Relaxed surfaces of TiNb3Be2B6 (P6/mmm)

Miller indices refer to the conventional cell with roughly a = 6.4 Å, c = 3.2 Å. A slab's termination, or an adsorbate's site, needn't be the most stable one. Unless it was free, the lattice is the bulk crystal's, which may come from another functional.

A (20-21) slab (30 B, 10 Be, 15 Nb and 5 Ti atoms), relaxed in r2SCAN:
60
Lattice="6.3436 0 0 3.1718 8.5121 0 0 0 23.9278" pbc="T T F"
Be 3.172 4.892 7.293
B 1.516 0.728 7.504
B 4.828 0.728 7.504
B 6.344 4.936 7.566
B 6.344 0.061 7.837
Nb 3.172 2.414 7.841
Be 3.172 0.023 7.897
Ti 6.344 2.422 7.854
Nb 4.789 6.689 7.854
Nb 7.899 6.689 7.854
B 4.83 4.259 8.009
B 7.857 4.259 8.009
B 1.531 3.148 9.46
B 4.813 3.148 9.46
B 6.344 7.342 9.539
Be 3.172 7.403 9.495
Nb 3.172 4.959 9.822
Nb 1.615 0.697 9.896
Nb 4.728 0.697 9.896
Ti 6.344 4.954 9.895
B 6.344 2.571 10.146
Be 3.172 2.544 10.221
B 4.815 6.763 10.216
B 7.872 6.763 10.216
Be 6.344 1.37 11.636
B 4.816 5.643 11.589
B 7.871 5.643 11.589
B 3.172 1.324 11.686
Nb 1.586 3.194 11.964
Nb 4.758 3.194 11.964
Nb 3.172 7.45 11.964
Ti 6.344 7.45 11.964
B 6.344 5.063 12.241
B 1.644 0.744 12.339
B 4.699 0.744 12.339
Be 3.172 5.017 12.292
Be 6.344 3.843 13.707
B 4.815 8.136 13.711
B 7.872 8.136 13.711
B 3.172 3.816 13.782
Ti 3.172 1.433 14.032
Nb 4.787 5.69 14.032
Nb 7.9 5.69 14.032
Nb 6.344 1.428 14.106
Be 3.172 7.496 14.432
B 6.344 7.557 14.389
B 1.641 3.239 14.468
B 4.702 3.239 14.468
B 1.659 2.128 15.919
B 4.685 2.128 15.919
Be 6.344 6.364 16.031
Ti 3.172 3.965 16.074
Nb 6.344 3.973 16.087
B 3.172 6.326 16.091
Nb 4.789 8.211 16.074
Nb 7.899 8.211 16.074
B 3.172 1.451 16.361
B 4.688 5.659 16.423
B 7.999 5.659 16.423
Be 6.344 1.495 16.635

A (11-21) slab (30 B, 10 Be, 15 Nb and 5 Ti atoms), relaxed in r2SCAN with the first 24 atoms held:
60
Lattice="7.1282 0 0 -1.3401 7.0011 0 0 0 25.0414" pbc="T T F"
Be 5.047 0.356 10.841
B 3.579 1.57 10.841
Nb 5.788 2.69 10.841
B 0.869 3.81 10.841
Be -0.599 5.024 10.841
Nb 1.554 6.191 10.841
B 2.224 1.31 11.931
B 0.869 2.431 11.931
Nb 0.071 0.086 11.976
Ti 2.965 3.587 11.976
B 5.062 4.743 12.021
B 3.707 5.863 12.021
Nb 4.377 0.983 13.111
Be 6.529 2.15 13.111
B 5.062 3.363 13.111
Nb 0.143 4.483 13.111
B 2.351 5.604 13.111
Be 0.884 6.817 13.111
Nb 1.554 1.88 14.246
B 3.707 3.104 14.201
B 2.351 4.224 14.201
Ti 4.448 5.38 14.246
B 6.529 0.656 14.291
B -0.584 6.536 14.291
B 5.059 4.827 7.498
B 3.79 5.876 7.498
B 2.112 1.234 7.61
B 0.815 2.306 7.61
Nb 2.825 3.417 7.585
Ti 5.769 6.978 7.593
Be 5.063 3.191 8.408
Be 2.182 5.572 8.408
B 6.526 1.986 8.522
B 0.723 6.783 8.522
Nb 4.284 0.875 8.573
Nb 0.054 4.372 8.573
B 6.512 0.638 9.683
B 3.596 2.953 9.738
B 2.225 4.087 9.738
B -0.598 6.516 9.683
Ti 1.473 1.782 9.789
Nb 4.359 5.273 9.762
B 5.17 0.398 15.386
Be 3.689 1.597 15.375
Nb 5.836 2.794 15.359
Be 0.876 3.923 15.375
B -0.581 5.153 15.386
Nb 1.647 6.257 15.359
Ti 0.164 0.198 16.503
Nb 3.025 3.659 16.464
B 5.205 4.922 16.548
B 3.856 6.037 16.548
B 2.275 1.351 16.731
B 0.9 2.489 16.731
Nb 4.51 1.07 17.54
Nb 0.203 4.631 17.54
B 6.569 2.202 17.571
B 0.928 6.865 17.571
Be 5.153 3.413 17.727
Be 2.384 5.703 17.727

A (0001) slab (24 B, 8 Be, 12 Nb and 4 Ti atoms), relaxed in r2SCAN with the first 24 atoms held:
48
Lattice="6.3436 0 0 -3.1718 5.4938 0 0 0 26.1584" pbc="T T F"
Ti 0 0 10.641
Nb 3.172 0 10.641
Nb -1.586 2.747 10.641
Nb 1.586 2.747 10.641
B 1.523 0.879 12.266
B 4.821 0.879 12.266
B 0 1.758 12.266
Be 3.172 1.831 12.266
Be 0 3.663 12.266
B 3.172 3.735 12.266
B -1.649 4.615 12.266
B 1.649 4.615 12.266
Ti 0 0 13.892
Nb 3.172 0 13.892
Nb -1.586 2.747 13.892
Nb 1.586 2.747 13.892
B 1.523 0.879 15.517
B 4.821 0.879 15.517
B 0 1.758 15.517
Be 3.172 1.831 15.517
Be 0 3.663 15.517
B 3.172 3.735 15.517
B -1.649 4.615 15.517
B 1.649 4.615 15.517
Ti 0 0 7.488
Nb 3.172 0 7.474
Nb -1.586 2.747 7.474
Nb 1.586 2.747 7.474
B 1.533 0.885 8.971
B 4.811 0.885 8.971
B 0 1.77 8.971
Be 3.172 1.831 9.031
Be 0 3.663 9.031
B 3.172 3.724 8.971
B -1.639 4.609 8.971
B 1.639 4.609 8.971
Ti 0 0 17.048
Nb 3.172 0 17.221
Nb -1.586 2.747 17.221
Nb 1.586 2.747 17.221
B 1.458 0.842 18.626
B 4.885 0.842 18.626
B 0 1.684 18.626
B 3.172 3.81 18.626
B -1.713 4.652 18.626
B 1.713 4.652 18.626
Be 3.172 1.831 18.897
Be 0 3.663 18.897

A (10-11) slab (48 B, 16 Be, 24 Nb and 8 Ti atoms), relaxed in r2SCAN:
96
Lattice="6.3436 0 0 0 12.7672 0 0 0 25.9712" pbc="T T F"
Ti 0 0.01 7.54
Nb 3.172 12.719 7.533
Be 3.172 2.396 7.752
Be 0 8.783 7.808
B 0 2.353 8.013
B 3.172 8.809 8.11
B 1.525 1.588 8.216
B 4.819 1.588 8.216
B 1.696 8.054 8.464
B 4.647 8.054 8.464
Nb 1.641 10.365 8.835
Nb 4.702 10.365 8.835
Nb 1.548 3.941 8.852
Nb 4.796 3.941 8.852
B 1.543 0.048 9.207
B 4.8 0.048 9.207
B 1.675 6.48 9.198
B 4.669 6.48 9.198
Be 0 5.658 9.545
B 3.172 5.669 9.529
B 0 12.057 9.666
Be 3.172 12.014 9.766
Ti 0 1.629 10.224
Nb 3.172 1.656 10.163
Nb 0 8.025 10.156
Ti 3.172 7.987 10.241
Be 3.172 4.075 10.636
B 0 4.015 10.655
Be 0 10.43 10.667
B 3.172 10.368 10.724
B 1.526 3.235 11.109
B 4.818 3.235 11.109
B 1.646 9.613 11.147
B 4.697 9.613 11.147
Nb 1.569 5.68 11.565
Nb 4.774 5.68 11.565
Nb 1.579 12.05 11.594
Nb 4.765 12.05 11.594
B 1.525 1.728 12.033
B 4.818 1.728 12.033
B 1.645 8.103 12.047
B 4.698 8.103 12.047
Be 3.172 0.903 12.502
B 0 0.966 12.475
Be 0 7.293 12.521
B 3.172 7.346 12.493
Ti 0 3.316 12.969
Nb 3.172 3.317 12.973
Nb 0 9.689 12.998
Ti 3.172 9.69 13.002
B 0 5.66 13.479
Be 3.172 5.713 13.45
B 3.172 12.04 13.496
Be 0 12.103 13.469
B 1.527 4.903 13.924
B 4.817 4.903 13.924
B 1.647 11.278 13.938
B 4.697 11.278 13.938
Nb 1.593 0.956 14.378
Nb 4.751 0.956 14.378
Nb 1.602 7.326 14.406
Nb 4.741 7.326 14.406
B 1.525 3.393 14.824
B 4.818 3.393 14.824
B 1.646 9.771 14.862
B 4.698 9.771 14.862
B 0 2.638 15.247
Be 3.172 2.577 15.304
Be 0 8.931 15.335
B 3.172 8.991 15.316
Ti 0 5.019 15.731
Ti 3.172 11.377 15.747
Nb 3.172 4.982 15.815
Nb 0 11.35 15.808
Be 0 0.993 16.206
B 3.172 0.949 16.305
B 0 7.337 16.442
Be 3.172 7.348 16.427
B 1.628 0.191 16.764
B 4.715 0.191 16.764
B 1.497 6.527 16.774
B 4.847 6.527 16.774
Nb 1.531 2.641 17.136
Nb 4.813 2.641 17.136
Nb 1.624 9.065 17.119
Nb 4.72 9.065 17.119
B 1.476 4.952 17.507
B 4.868 4.952 17.507
B 1.647 11.418 17.756
B 4.697 11.418 17.756
B 0 4.197 17.862
B 3.172 10.653 17.958
Be 3.172 4.223 18.163
Be 0 10.61 18.219
Ti 3.172 0.229 18.431
Nb 0 0.287 18.438
